MgLaIrGe2 (C2)

This crystal was built from MgLaPtGe2 (I-4m2; itself a constructed crystal) by replacing Pt by Ir, then rearranging the Mg and Ir atoms into a pattern of space group C2.

How was it computed?
We optimised the atoms and lattice with plane-wave r2SCAN in our DFT code, keeping the symmetry. We then ran the hybrid HSE06 (our DFT code) on the result. For comparison we relaxed it with PBEsol (our DFT code).

Computing times, on virtual CPUs of a shared AMD EPYC server
Method | k-points | One run
r2SCAN (our DFT code) | 6×6×6 | 3.1 min on 2 CPUs
r2SCAN (VASP) | 6×6×6 | not given
PBEsol (our DFT code) | 6×6×6 | 3.7 min on 1 CPU
r2SCAN+SOC (our DFT code) | 6×6×6 | 2.5 min on 8 CPUs
HSE06 (our DFT code) | 6×6×6 | 2 min on 16 CPUs
One run is the wall time to compute the 15-atom cell from scratch, at fixed geometry with those k-points, plus any analysis of its bands, orbitals and charges, which differs between methods.

HSE06 tends to make a metal's bands too wide and its moments too large, so a GGA is often nearer to measurement. The density of states is a broadened average over interpolated bands, and can be 20% or more from the value at the Fermi level itself.

What does the calculation predict?
Method | Formation energy (eV/atom) | Volume per atom (Å³) | Density of states within 0.4 eV of E_F (states/eV per atom)
r2SCAN | −0.712 | 20.03 | 0.41
HSE06 | n/a | n/a | 0.33
PBEsol | −0.663 | 19.54 | 0.44

It has no band gap in r2SCAN, and the states at the Fermi level are mainly La d and Ir d. It has none in HSE06 either.

What is known of its stability?
At 0 K, the machine-learned potential MACE-MPA-0 finds no imaginary vibration in a supercell of 60 atoms. In r2SCAN another ordering, of space group F222, lies 15 meV/atom lower.

Where are the atoms?
data_MgLaIrGe2
_symmetry_space_group_name_H-M 'C2'
_symmetry_Int_Tables_number 5
_cell_length_a 6.005
_cell_length_b 18.122
_cell_length_c 6.247
_cell_angle_alpha 90
_cell_angle_beta 117.87
_cell_angle_gamma 90
loop_
_atom_site_label
_atom_site_fract_x
_atom_site_fract_y
_atom_site_fract_z
Mg1 0 0.4123 0.5
Mg2 0 0.7466 0.5
Ir1 0 0.078 0.5
Ge1 0.1115 0.8305 0.2253
Ge2 0.1102 0.163 0.2559
Ge3 0.1072 0.507 0.2325
La1 0 0.0026 0
La2 0 0.3311 0
La3 0 0.6667 0
Mg3 0 0.9222 0.5
Ir2 0 0.2532 0.5
Ir3 0 0.5862 0.5